Relaxed point defects in CaAlSnN3 (Cc)

Each is one defect in a periodic cell, named by the atoms that it adds and removes. Nearby atoms may have rearranged, and its site needn't be the most stable one. Unless it was free, the lattice is the bulk crystal's, which may come from another functional.

Al in place of one N atom (Al13Ca12N35Sn12, charge -2), loosely relaxed in r2SCAN:
72
Lattice="10.5197 0 -0.0032 -0.0359 0 -10.6854 5.2419 9.0267 -5.3443" pbc="T T T"
N 7.148 8.328 -14.023
N 13.612 8.056 -13.834
N 10.529 7.735 -13.628
Sn 8.617 7.022 -13.414
Ca 5.262 7.106 -13.307
Al 12.182 6.983 -13.206
N 7.318 3.642 -11.474
N 8.313 6.925 -11.355
N 10.686 4.284 -11.267
N 12.413 6.809 -11.345
N 8.228 0.84 -11.132
N 3.174 4.052 -11.1
N 5.176 1.412 -10.857
N 5.308 7.302 -10.857
Ca 10.368 1.994 -10.762
Ca 5.436 4.894 -10.656
Sn 8.803 4.928 -10.714
Al 12.2 5.104 -10.596
Ca 10.426 7.897 -10.59
Al 7.011 8.09 -10.586
Sn 3.277 2.058 -10.548
Al 6.903 2.061 -10.521
Sn 13.903 7.935 -10.536
N 7.279 8.521 -8.762
N 12.314 5.348 -8.722
N 6.971 2.119 -8.626
N 2.89 2.161 -8.509
N 13.74 8.017 -8.466
N 10.424 1.628 -8.268
Al 8.385 5.095 -8.327
N 5.112 4.668 -8.227
N 10.736 8.103 -8.067
Ca 4.996 1 -7.998
Ca 5.471 7.034 -8.044
Al 1.599 0.938 -7.882
Sn 8.528 1.008 -7.887
Sn 3.24 4.122 -7.906
Al 12.246 7.018 -7.857
Ca 10.768 3.876 -7.769
Sn 8.786 7.403 -7.829
Al 6.596 3.714 -7.703
N 1.868 0.771 -6.039
N 12.496 6.697 -6.017
N 6.936 3.666 -5.864
N 8.269 0.87 -5.819
N 3.055 3.927 -5.839
N 8.472 7.155 -5.709
Sn 8.627 4.97 -5.558
N 5.336 7.325 -5.568
N 5.166 1.221 -5.535
N 10.597 4.157 -5.395
Ca 10.638 8.07 -5.383
Ca 5.155 4.969 -5.255
Ca 10.409 1.792 -5.241
Sn 3.29 1.973 -5.201
Al 6.86 1.973 -5.159
Al 12.232 5.054 -5.16
Sn 13.935 7.923 -5.211
Al 6.98 8.168 -5.185
N 8.305 5.093 -3.396
N 7.186 2.198 -3.344
N 12.503 5.336 -3.339
N 2.988 2.229 -3.148
Ca 10.463 4.098 -2.894
N 10.447 1.705 -2.82
N 5.314 4.712 -2.827
Ca 5.167 1.32 -2.613
Al 7.032 3.929 -2.62
Sn 8.573 0.972 -2.509
Al 1.647 1.058 -2.513
Sn 3.377 4.146 -2.48
N 1.878 0.84 -0.66

Al in place of one N atom (Al13Ca12N35Sn12, charge -4), loosely relaxed in r2SCAN:
72
Lattice="10.5197 0 -0.0032 -0.0359 0 -10.6854 5.2419 9.0267 -5.3443" pbc="T T T"
N 7.053 8.158 -14.044
N 13.531 8.134 -13.826
N 10.407 7.888 -13.648
Ca 5.102 7.066 -13.339
Sn 8.596 7.095 -13.219
Al 12.049 7.081 -13.25
N 2.957 3.827 -11.574
N 12.243 6.835 -11.441
N 7.105 3.825 -11.29
N 8.373 6.925 -11.152
N 8.43 1.07 -11.085
N 10.4 4.163 -11.146
N 5.324 1.432 -10.993
Al 12.081 4.969 -11.023
N 5.266 7.291 -10.987
Ca 10.62 1.893 -10.667
Sn 3.36 1.986 -10.735
Ca 5.014 4.886 -10.676
Sn 8.625 4.948 -10.58
Al 6.927 8.02 -10.577
Al 6.97 2.129 -10.505
Ca 10.466 7.916 -10.458
Sn 13.816 7.718 -10.397
Al 12.966 5.485 -8.873
N 3.126 1.79 -8.741
N 7.056 8.15 -8.71
N 7.252 2.223 -8.643
N 8.514 5.035 -8.493
N 13.406 8.331 -8.329
N 10.576 1.677 -8.185
N 5.471 4.659 -8.074
Ca 10.662 4.061 -7.987
Ca 5.039 7.005 -8.009
N 10.313 7.969 -7.964
Al 1.739 0.837 -7.925
Ca 5.259 1.139 -7.887
Sn 8.52 7.024 -7.867
Sn 8.669 1.01 -7.788
Al 7.115 3.893 -7.838
Sn 3.598 3.677 -7.609
Al 11.999 7.264 -7.599
N 2.024 0.647 -6.07
N 7.375 3.617 -6.006
N 8.182 6.801 -5.832
N 12.199 7.009 -5.755
N 8.462 0.785 -5.725
N 5.172 7.354 -5.566
N 10.625 4.266 -5.529
Ca 10.61 1.812 -5.371
Sn 3.518 2.022 -5.382
Ca 5.439 4.979 -5.35
N 5.459 1.176 -5.316
Ca 10.206 8.163 -5.344
Sn 8.712 4.91 -5.199
Al 6.88 8.023 -5.214
Sn 13.826 8.091 -5.192
Al 7.119 1.981 -5.125
N 3.265 4.267 -5.127
Al 12.191 5.245 -5.059
N 3.095 1.966 -3.307
N 7.337 2.421 -3.308
N 12.215 5.357 -3.174
N 8.38 5.133 -3.146
Sn 3.349 4.057 -2.958
N 10.621 1.656 -2.93
N 5.32 4.749 -2.853
Ca 5.295 1.256 -2.758
Ca 10.443 3.983 -2.79
Al 1.755 0.848 -2.612
Sn 8.702 1.174 -2.476
Al 6.977 4.04 -2.472
N 2.024 0.597 -0.765

Al in place of one N atom (Al13Ca12N35Sn12, charge +3, atomic moments summing to 0.7 μB), loosely relaxed in r2SCAN:
72
Lattice="10.5197 0 -0.0032 -0.0359 0 -10.6854 5.2419 9.0267 -5.3443" pbc="T T T"
Al 4.956 7.043 -14.352
N 13.89 8.012 -13.952
N 6.515 8.104 -13.974
N 8.335 5.261 -13.791
N 10.811 7.884 -13.591
Sn 8.86 7.322 -13.342
Al 12.401 7.004 -13.238
Ca 6.415 6.38 -12.258
N 7.051 3.948 -11.415
N 12.558 6.761 -11.382
N 8.261 1.033 -11.27
N 3.006 3.921 -11.235
N 8.375 7.086 -11.181
N 5.226 1.418 -10.852
Ca 10.41 2.022 -10.858
N 10.496 4.366 -10.825
Ca 10.604 8.011 -10.735
Sn 3.279 1.964 -10.593
Al 6.927 2.184 -10.573
Sn 8.613 5.082 -10.557
Al 12.212 5.113 -10.56
Sn 13.972 7.982 -10.568
N 5.354 7.22 -10.497
Ca 5.019 4.755 -10.363
Al 6.99 8.203 -10.348
N 7.318 2.282 -8.732
N 12.458 5.299 -8.706
N 7.213 8.396 -8.555
N 2.831 2.018 -8.542
N 8.25 5.198 -8.512
N 13.593 8.153 -8.502
N 10.53 7.759 -8.24
Ca 5.284 1.226 -8.067
N 5.203 4.525 -8.069
Sn 8.899 1.1 -7.954
Ca 10.422 4.256 -8.031
Ca 5.244 7.065 -8.026
Al 7.009 3.92 -7.865
Sn 3.221 3.97 -7.85
Al 12.205 6.99 -7.91
Al 1.744 0.695 -7.807
Sn 8.634 7.135 -7.849
N 12.383 6.779 -6.057
N 1.81 0.775 -5.965
N 7.279 3.756 -6.024
N 8.388 0.9 -5.885
N 2.965 3.897 -5.817
N 8.301 7.024 -5.777
N 5.262 1.379 -5.588
N 10.497 4.383 -5.574
Ca 5.199 4.739 -5.574
N 5.15 7.232 -5.545
Ca 10.493 8.028 -5.377
Sn 13.747 8.094 -5.408
Al 6.992 2.07 -5.268
Sn 3.341 1.961 -5.202
Ca 10.455 2.052 -5.217
Sn 8.612 5.054 -5.191
Al 12.179 5.12 -5.207
Al 6.855 8.093 -5.221
N 7.177 2.342 -3.404
N 12.478 5.335 -3.374
N 3.129 2.155 -3.129
N 5.255 5.105 -3.096
N 10.54 1.846 -2.789
Ca 5.253 1.098 -2.689
Sn 8.63 1.106 -2.636
Al 7.015 4.004 -2.645
Sn 3.4 4.155 -2.595
Ca 10.525 4.249 -2.634
Al 1.707 1.04 -2.47
N 1.847 0.755 -0.614

Al in place of one N atom (Al13Ca12N35Sn12, charge +5, atomic moments summing to 0.6 μB), loosely relaxed in r2SCAN:
72
Lattice="10.5197 0 -0.0032 -0.0359 0 -10.6854 5.2419 9.0267 -5.3443" pbc="T T T"
Al 5.024 7.026 -14.338
N 13.894 7.986 -13.943
N 6.799 8.058 -13.945
N 10.635 7.933 -13.613
Sn 8.8 7.145 -13.336
Al 12.296 7.021 -13.241
Ca 6.356 6.295 -12.171
N 7.048 3.957 -11.423
N 12.477 6.806 -11.391
N 8.262 1.017 -11.262
N 2.993 3.961 -11.25
N 8.346 7.078 -11.229
Ca 10.412 2.004 -10.893
N 5.225 1.468 -10.812
N 10.491 4.35 -10.816
Ca 10.546 8.049 -10.715
Sn 3.27 2.006 -10.616
Al 6.938 2.193 -10.617
Sn 8.618 5.073 -10.556
Al 12.191 5.134 -10.571
N 5.335 7.228 -10.478
Sn 13.943 7.946 -10.547
Al 6.976 8.209 -10.357
Ca 5.003 4.71 -10.325
N 7.356 2.307 -8.756
N 12.473 5.315 -8.72
N 2.831 2.034 -8.552
N 7.237 8.401 -8.568
N 8.251 5.215 -8.519
N 13.607 8.144 -8.49
N 10.542 7.778 -8.236
Ca 5.243 1.313 -8.077
Ca 10.437 4.284 -8.054
N 5.21 4.484 -8.055
Ca 5.269 7.07 -8.026
Sn 8.723 1.003 -7.923
Al 7.024 3.953 -7.852
Al 12.21 6.998 -7.91
Al 1.816 0.715 -7.783
Sn 3.211 3.992 -7.829
Sn 8.655 7.146 -7.85
N 12.395 6.784 -6.055
N 1.818 0.787 -5.966
N 7.294 3.744 -6.03
N 8.377 0.883 -5.88
N 2.979 3.922 -5.8
N 8.358 7.016 -5.769
N 5.252 1.406 -5.61
N 10.521 4.347 -5.614
Ca 5.217 4.736 -5.569
N 5.212 7.277 -5.496
Ca 10.517 8.069 -5.408
Sn 13.783 8.075 -5.429
Al 6.975 2.079 -5.256
Sn 3.341 1.992 -5.183
Ca 10.455 2.039 -5.191
Sn 8.651 5.028 -5.233
Al 12.173 5.125 -5.212
Al 6.932 8.097 -5.242
N 7.168 2.319 -3.4
N 12.429 5.367 -3.375
N 3.117 2.191 -3.121
N 5.261 5.119 -3.108
N 8.384 5.186 -3.146
N 10.538 1.818 -2.78
Ca 5.234 1.117 -2.68
Al 7.007 3.983 -2.659
Sn 8.624 1.092 -2.632
Sn 3.381 4.2 -2.605
Ca 10.54 4.189 -2.626
Al 1.717 1.04 -2.476
N 1.871 0.76 -0.616

Al in place of one N atom (Al13Ca12N35Sn12, charge -1, atomic moments summing to 0.4 μB), loosely relaxed in r2SCAN:
72
Lattice="10.5197 0 -0.0032 -0.0359 0 -10.6854 5.2419 9.0267 -5.3443" pbc="T T T"
N 7.164 8.342 -14.033
N 13.616 8.045 -13.83
N 10.53 7.725 -13.63
Sn 8.617 7.038 -13.401
Ca 5.269 7.115 -13.308
Al 12.183 6.975 -13.209
N 7.268 3.647 -11.464
N 8.309 6.951 -11.351
N 12.413 6.807 -11.348
N 10.653 4.296 -11.224
N 8.234 0.857 -11.127
N 3.148 4.035 -11.12
N 5.172 1.394 -10.842
Ca 10.379 1.984 -10.757
Sn 8.751 4.947 -10.764
N 5.3 7.304 -10.85
Ca 5.382 4.897 -10.698
Sn 3.272 2.048 -10.551
Al 12.197 5.108 -10.596
Ca 10.433 7.919 -10.618
Al 6.998 8.099 -10.583
Al 6.894 2.058 -10.512
Sn 13.895 7.943 -10.54
N 12.371 5.351 -8.723
N 7.269 8.473 -8.747
N 6.98 2.1 -8.616
N 2.894 2.191 -8.508
N 13.725 8.038 -8.47
Al 8.457 5.029 -8.353
N 10.431 1.622 -8.27
N 5.228 4.69 -8.218
N 10.721 8.074 -8.092
Ca 4.995 0.988 -8.024
Ca 5.409 7.096 -8.035
Al 1.609 0.944 -7.878
Sn 8.539 0.993 -7.884
Sn 3.32 4.146 -7.926
Al 12.252 7.022 -7.858
Ca 10.85 3.842 -7.78
Sn 8.788 7.373 -7.836
Al 6.64 3.648 -7.649
N 1.865 0.78 -6.033
N 12.494 6.716 -6.017
N 3.033 3.943 -5.873
N 8.275 0.877 -5.816
N 6.961 3.681 -5.824
N 8.454 7.112 -5.721
N 5.177 1.249 -5.57
N 5.329 7.327 -5.566
Sn 8.593 4.982 -5.461
N 10.551 4.206 -5.428
Ca 10.623 8.053 -5.379
Ca 5.142 4.978 -5.251
Ca 10.403 1.812 -5.242
Sn 3.299 1.988 -5.224
Al 12.215 5.075 -5.174
Sn 13.931 7.938 -5.206
Al 6.977 8.16 -5.189
Al 6.867 1.97 -5.145
N 7.173 2.195 -3.331
N 8.302 5.093 -3.335
N 12.485 5.323 -3.348
N 2.991 2.212 -3.171
Ca 10.469 4.097 -2.87
N 10.459 1.704 -2.825
N 5.297 4.72 -2.829
Ca 5.158 1.297 -2.601
Al 7.002 3.923 -2.61
Al 1.657 1.04 -2.523
Sn 8.577 0.987 -2.503
Sn 3.365 4.133 -2.499
N 1.892 0.821 -0.671

Al in place of one N atom (Al13Ca12N35Sn12, charge -3, atomic moments summing to 0.4 μB), loosely relaxed in r2SCAN:
72
Lattice="10.5197 0 -0.0032 -0.0359 0 -10.6854 5.2419 9.0267 -5.3443" pbc="T T T"
N 7.067 8.191 -14.039
N 13.552 8.092 -13.843
N 10.407 7.942 -13.685
N 12.076 5.304 -13.606
Ca 5.148 7.048 -13.362
Sn 8.611 7.12 -13.226
Al 12.027 7.159 -13.249
Al 12.014 5.063 -11.577
N 2.983 3.909 -11.463
N 12.203 6.931 -11.424
N 7.17 3.81 -11.287
N 10.436 4.18 -11.181
N 8.401 6.939 -11.156
N 8.417 1.013 -11.082
N 5.317 1.468 -10.997
N 5.297 7.344 -11.012
Sn 3.353 1.995 -10.74
Ca 5.094 4.902 -10.687
Ca 10.6 1.913 -10.632
Sn 8.671 4.965 -10.579
Al 6.965 8.044 -10.576
Al 6.983 2.121 -10.502
Sn 13.844 7.735 -10.425
Ca 10.442 8 -10.44
Al 12.919 5.476 -9.136
N 3.116 1.838 -8.739
N 7.084 8.139 -8.707
N 7.261 2.211 -8.643
N 8.546 5.027 -8.488
N 13.422 8.227 -8.319
N 5.47 4.643 -8.154
N 10.575 1.691 -8.149
Ca 5.076 6.982 -8.033
N 10.342 7.975 -7.95
Al 1.749 0.861 -7.912
Ca 5.245 1.187 -7.875
Al 7.119 3.894 -7.858
Ca 10.673 4.064 -7.879
Sn 8.551 7.023 -7.867
Sn 8.669 0.987 -7.803
Sn 3.562 3.715 -7.71
Al 11.989 7.176 -7.622
N 2.07 0.686 -6.057
N 7.356 3.644 -6.017
N 8.222 6.844 -5.831
N 12.214 6.898 -5.754
N 8.43 0.78 -5.74
N 5.195 7.298 -5.566
Ca 10.59 1.753 -5.372
N 10.588 4.237 -5.421
Ca 5.376 4.913 -5.359
Ca 10.247 8.18 -5.37
N 5.429 1.27 -5.313
Sn 3.488 2.106 -5.349
Sn 8.673 4.944 -5.198
Al 6.887 8.027 -5.208
Sn 13.84 8.026 -5.215
Al 7.122 2.009 -5.131
N 3.19 4.256 -4.948
Al 12.125 5.204 -4.899
N 7.409 2.412 -3.31
N 3.116 1.937 -3.232
N 8.341 5.173 -3.153
N 10.605 1.572 -2.941
Sn 3.394 4 -2.876
Ca 10.271 3.858 -2.84
N 5.339 4.713 -2.82
Ca 5.325 1.268 -2.745
Al 1.753 0.825 -2.587
Sn 8.697 1.082 -2.468
Al 7.004 4.025 -2.459
N 1.99 0.623 -0.734

Al in place of one Ca atom (Al13Ca11N36Sn12, charge +1), relaxed in r2SCAN:
72
Lattice="10.5197 0 -0.0032 -0.0359 0 -10.6854 5.2419 9.0267 -5.3443" pbc="T T T"
N 7.177 8.273 -14.027
N 13.578 8.091 -13.846
N 10.521 7.751 -13.524
Ca 5.223 7.07 -13.356
Al 12.191 6.948 -13.198
Sn 8.619 7.065 -13.218
N 7.191 3.745 -11.363
N 12.4 6.693 -11.329
N 1.572 0.937 -11.228
N 3.107 3.925 -11.174
N 8.678 1.097 -11.07
N 8.359 6.903 -11.138
N 5.294 1.279 -10.892
N 5.259 7.294 -10.866
N 10.552 3.927 -10.768
Ca 5.244 4.917 -10.676
Ca 10.491 7.979 -10.694
Sn 3.337 1.964 -10.58
Sn 8.65 4.903 -10.554
Sn 13.864 7.957 -10.556
Al 10.492 1.934 -10.474
Al 7.008 2.087 -10.534
Al 12.222 4.985 -10.514
Al 6.936 8.085 -10.52
N 7.206 2.279 -8.682
N 12.448 5.276 -8.67
N 7.182 8.326 -8.649
N 10.539 1.658 -8.527
N 3.081 2.087 -8.518
N 8.354 5.097 -8.504
N 13.597 8.133 -8.478
N 5.283 4.703 -8.19
N 10.543 7.737 -8.225
Ca 5.237 1.111 -8.011
Ca 10.499 4.082 -8.028
Ca 5.233 7.085 -8.014
Al 1.709 0.931 -7.923
Sn 8.628 1.028 -7.933
Sn 3.372 4.048 -7.879
Al 6.974 3.952 -7.852
Al 12.22 6.971 -7.861
Sn 8.636 7.08 -7.914
N 1.898 0.737 -6.046
N 7.24 3.755 -5.999
N 12.488 6.81 -5.998
N 8.358 0.908 -5.87
N 3.057 3.921 -5.82
N 8.317 7.029 -5.848
N 10.541 4.362 -5.586
N 5.277 1.336 -5.514
N 5.286 7.254 -5.54
Ca 5.242 4.883 -5.353
Ca 10.48 1.963 -5.35
Ca 10.504 7.922 -5.328
Sn 3.343 1.953 -5.203
Al 6.991 2.075 -5.191
Sn 8.64 5.034 -5.229
Al 12.229 5.106 -5.194
Sn 13.956 8.012 -5.218
Al 6.894 8.119 -5.187
N 7.244 2.261 -3.324
N 12.452 5.27 -3.327
N 8.378 5.102 -3.155
N 3.075 2.072 -3.115
N 10.55 1.734 -3.038
N 5.305 4.701 -2.879
Ca 5.266 1.098 -2.705
Ca 10.518 4.047 -2.654
Sn 3.395 4.056 -2.555
Al 1.636 0.988 -2.503
Sn 8.713 1.077 -2.535
Al 6.992 3.95 -2.535

Sn in place of one N atom (Al12Ca12N35Sn13, charge +1), loosely relaxed in r2SCAN:
72
Lattice="10.5197 0 -0.0032 -0.0359 0 -10.6854 5.2419 9.0267 -5.3443" pbc="T T T"
N 7.264 8.208 -14.045
N 13.476 8.142 -13.828
N 10.501 7.597 -13.546
Ca 5.183 7.154 -13.399
Sn 8.621 6.944 -13.181
Al 12.191 6.912 -13.175
N 7.147 3.726 -11.326
N 12.387 6.668 -11.322
Ca 10.476 1.614 -11.117
N 3.096 3.877 -11.139
N 8.319 6.843 -11.125
N 5.281 1.201 -10.998
N 5.23 7.326 -10.949
Sn 13.839 7.972 -10.652
Sn 3.432 1.91 -10.572
Al 6.885 2.04 -10.559
N 10.545 4.015 -10.638
Ca 5.23 4.966 -10.645
Ca 10.454 7.854 -10.641
Al 6.918 8.054 -10.616
Sn 8.613 4.849 -10.461
Al 12.237 4.986 -10.464
N 7.131 8.338 -8.779
N 7.032 2.309 -8.706
N 12.548 5.332 -8.668
N 13.582 8.166 -8.589
N 3.424 2.028 -8.479
Sn 10.773 2.609 -8.528
N 8.278 5.138 -8.454
N 10.499 7.581 -8.172
N 5.265 4.841 -8.14
Sn 8.55 1.143 -7.953
Ca 5.173 7.18 -8.024
Al 2.09 0.84 -7.941
Ca 5.381 0.923 -7.933
Sn 3.407 4.039 -7.885
Al 12.317 7.031 -7.898
Sn 8.481 7.132 -7.918
Al 6.904 3.973 -7.848
Ca 10.485 5.128 -7.445
N 1.929 0.729 -6.09
N 7.122 3.718 -5.99
N 12.436 6.697 -6.034
N 8.307 0.925 -5.857
N 8.314 6.843 -5.854
N 3.086 3.913 -5.827
N 5.263 1.187 -5.493
N 5.249 7.423 -5.518
Ca 5.211 4.997 -5.374
Sn 3.389 1.953 -5.252
Ca 10.484 1.969 -5.339
Ca 10.451 7.893 -5.32
Al 6.91 2.04 -5.197
N 10.526 4.35 -5.225
Al 7 8.047 -5.205
Sn 13.818 7.987 -5.197
Sn 8.539 4.894 -5.127
Al 12.283 5.05 -5.097
N 7.133 2.28 -3.349
N 12.554 5.265 -3.284
N 3.101 2.098 -3.201
N 8.339 5.011 -3.089
N 5.304 4.77 -2.87
N 10.543 1.697 -2.841
Ca 5.221 1.004 -2.708
Ca 10.55 4.117 -2.71
Al 1.764 0.954 -2.591
Sn 8.571 1.074 -2.614
Al 6.928 3.936 -2.483
Sn 3.448 4.03 -2.512
N 2.096 0.637 -0.759
N 8.276 0.883 -0.553

Sn in place of one N atom (Al12Ca12N35Sn13, charge +3), loosely relaxed in r2SCAN:
72
Lattice="10.5197 0 -0.0032 -0.0359 0 -10.6854 5.2419 9.0267 -5.3443" pbc="T T T"
N 7.191 8.16 -14.047
N 13.537 8.135 -13.84
N 10.487 7.661 -13.566
Sn 8.63 6.882 -13.314
Al 12.197 6.931 -13.26
Ca 5.161 7.111 -13.34
N 7.149 3.731 -11.394
N 12.436 6.696 -11.424
N 8.215 6.97 -11.271
N 3.033 3.853 -11.199
N 8.362 0.922 -11.061
N 5.348 1.222 -10.995
N 5.18 7.367 -10.869
Ca 10.441 7.815 -10.761
Ca 10.516 1.982 -10.729
N 10.477 4.436 -10.74
Ca 5.182 4.948 -10.704
Sn 3.477 1.903 -10.63
Sn 8.489 5.002 -10.581
Al 12.27 5.068 -10.561
Sn 13.77 7.944 -10.564
Al 6.851 8.079 -10.596
Al 6.959 2.066 -10.534
N 12.673 5.407 -8.764
N 7.115 8.424 -8.764
N 7.238 2.309 -8.7
N 8.142 5.243 -8.55
N 3.376 1.974 -8.535
N 13.597 8.202 -8.489
Ca 10.427 5.056 -8.301
N 10.499 7.531 -8.258
N 5.274 4.733 -8.241
Ca 5.489 0.996 -7.957
Ca 5.177 7.093 -8.049
Al 2.357 0.642 -7.871
Sn 3.422 4.023 -7.949
Al 6.921 3.962 -7.891
Al 12.317 7.026 -7.854
Sn 8.48 7.183 -7.894
Sn 8.666 1.086 -7.842
Sn 11.156 2.59 -7.315
N 1.763 0.895 -6.118
N 7.121 3.678 -6.034
N 12.435 6.72 -6.014
N 3.09 3.892 -5.892
N 8.188 0.856 -5.826
N 8.346 6.853 -5.839
N 10.576 4.009 -5.706
N 5.266 7.316 -5.554
N 5.2 1.185 -5.495
Ca 5.228 4.957 -5.371
Sn 8.618 4.829 -5.318
Ca 10.488 7.915 -5.346
Sn 3.367 1.986 -5.183
Al 6.878 2.017 -5.18
Al 12.251 5.011 -5.245
Al 6.955 8.02 -5.213
Sn 13.884 7.962 -5.198
Ca 10.236 1.589 -4.826
N 12.439 5.247 -3.401
N 7.156 2.233 -3.339
N 3.05 2.095 -3.152
N 8.406 4.948 -3.247
N 5.281 4.749 -2.886
Ca 5.225 0.981 -2.746
N 10.505 1.783 -2.57
Al 6.933 3.915 -2.561
Sn 3.388 4.059 -2.57
Ca 10.543 4.139 -2.522
Al 1.695 0.988 -2.439
Sn 8.553 1.086 -2.395
N 2.006 0.687 -0.619

Sn in place of one N atom (Al12Ca12N35Sn13, charge +5), loosely relaxed in r2SCAN:
72
Lattice="10.5197 0 -0.0032 -0.0359 0 -10.6854 5.2419 9.0267 -5.3443" pbc="T T T"
N 7.182 8.359 -14.081
N 13.518 8.21 -13.836
N 8.399 5.037 -13.586
N 10.524 7.597 -13.605
N 5.277 4.819 -13.424
Ca 5.184 7.265 -13.364
Sn 8.584 7.159 -13.294
Al 12.244 6.953 -13.217
N 12.459 6.793 -11.357
Sn 8.846 5.021 -11.277
N 3.04 3.909 -11.246
N 8.396 7 -11.205
N 8.366 1.018 -11.108
N 7.109 3.864 -11.057
Ca 5.03 5.089 -10.953
N 10.606 4.23 -10.894
N 5.285 7.383 -10.897
N 5.28 1.235 -10.769
Ca 10.537 8.06 -10.77
Ca 10.573 1.858 -10.668
Sn 3.356 1.982 -10.599
Al 12.248 5.105 -10.593
Al 6.98 8.095 -10.552
Al 6.933 2.025 -10.496
Sn 13.897 8.012 -10.534
Sn 7.338 4.464 -8.855
N 12.501 5.317 -8.738
N 7.173 8.248 -8.69
N 3.073 2.119 -8.549
N 7.123 2.353 -8.528
N 13.593 8.152 -8.486
Ca 5.115 0.84 -8.305
N 10.529 7.676 -8.263
N 10.54 1.771 -8.142
Ca 10.567 4.138 -8.045
N 5.385 4.569 -7.981
Ca 5.19 7.145 -7.956
Al 1.72 0.986 -7.868
Sn 3.325 4.056 -7.93
Al 12.263 6.979 -7.886
Sn 8.633 7.151 -7.863
Sn 8.652 1.082 -7.8
Al 6.138 3.088 -7.011
N 2.061 0.726 -6.039
N 5.425 1.656 -5.951
N 12.503 6.794 -6.044
N 3.142 3.982 -5.883
N 8.311 6.867 -5.822
N 8.38 0.963 -5.735
N 7.188 3.769 -5.69
N 10.59 4.331 -5.516
N 5.261 7.431 -5.526
Ca 10.583 1.89 -5.38
Ca 10.522 7.797 -5.353
Sn 3.445 2.02 -5.31
Ca 5.207 5.137 -5.181
Al 12.3 5.126 -5.235
Al 6.969 8.113 -5.236
Sn 13.869 8.059 -5.203
Sn 8.702 4.953 -5.115
Al 7.084 2.053 -4.956
N 12.607 5.321 -3.4
N 3.194 2.05 -3.248
N 7.131 2.22 -3.121
N 10.596 1.693 -2.909
Ca 10.74 4.019 -2.84
Al 1.758 0.943 -2.578
Sn 3.426 4.021 -2.609
Ca 5.233 1.016 -2.464
Sn 8.711 1.054 -2.489
Al 6.906 3.948 -2.477
N 2.059 0.708 -0.751

Sn in place of one N atom (Al12Ca12N35Sn13, charge +7), loosely relaxed in r2SCAN:
72
Lattice="10.5197 0 -0.0032 -0.0359 0 -10.6854 5.2419 9.0267 -5.3443" pbc="T T T"
N 7.137 8.349 -13.955
N 13.429 8.24 -13.807
N 8.339 5.04 -13.568
N 5.111 4.741 -13.487
Ca 5.096 7.218 -13.416
N 10.51 7.58 -13.361
Sn 8.568 7.134 -13.253
Al 12.262 6.894 -13.165
N 2.754 3.624 -11.368
N 12.663 6.617 -11.359
Sn 8.767 4.821 -11.343
N 8.399 1.135 -11.127
N 6.895 4.013 -11.13
Ca 4.582 4.957 -11.147
N 8.249 6.833 -11.033
N 5.382 1.199 -10.824
N 10.52 4.231 -10.786
N 5.366 7.24 -10.843
Ca 10.672 1.851 -10.71
Sn 3.467 1.821 -10.62
Al 12.204 4.988 -10.568
Ca 10.536 7.812 -10.641
Al 7 8.257 -10.649
Al 6.941 2.162 -10.456
Sn 13.894 8.017 -10.505
Sn 6.646 5.942 -9.663
N 12.489 5.283 -8.724
N 7.051 7.993 -8.724
N 3.2 2.071 -8.559
N 7.262 2.389 -8.612
N 13.454 8.223 -8.508
N 10.591 1.802 -8.214
N 5.471 4.969 -8.196
N 10.458 7.617 -8.161
Ca 10.439 4.17 -8.097
Ca 5.35 0.91 -8.027
Al 1.741 1.033 -7.876
Sn 3.36 4.038 -7.95
Sn 8.699 1.124 -7.839
Al 12.211 6.966 -7.844
Ca 4.951 7.358 -7.654
Al 6.712 3.723 -7.577
Sn 8.611 7.614 -7.434
N 2.025 0.82 -6.048
N 12.57 6.799 -6.033
N 3.215 3.945 -5.902
N 8.467 0.953 -5.77
N 7.174 3.766 -5.845
N 5.417 1.196 -5.606
N 8.317 6.817 -5.571
N 10.597 4.339 -5.529
Ca 10.593 1.976 -5.4
Sn 3.559 1.95 -5.339
Al 12.322 5.108 -5.27
N 5.214 7.458 -5.332
Ca 5.214 5.079 -5.208
Ca 10.625 7.801 -5.154
Al 7.019 2.018 -5.118
Sn 8.698 4.874 -5.082
Al 6.947 8.024 -5.078
Sn 13.814 8.165 -5.144
N 12.547 5.289 -3.427
N 3.149 1.9 -3.309
N 7.188 2.347 -3.259
N 10.591 1.637 -2.865
Ca 10.71 4.009 -2.837
Sn 3.287 3.861 -2.734
Al 1.714 0.886 -2.644
Ca 5.367 1.02 -2.633
Sn 8.642 1.141 -2.519
Al 6.79 3.98 -2.492
N 2.296 0.384 -0.906
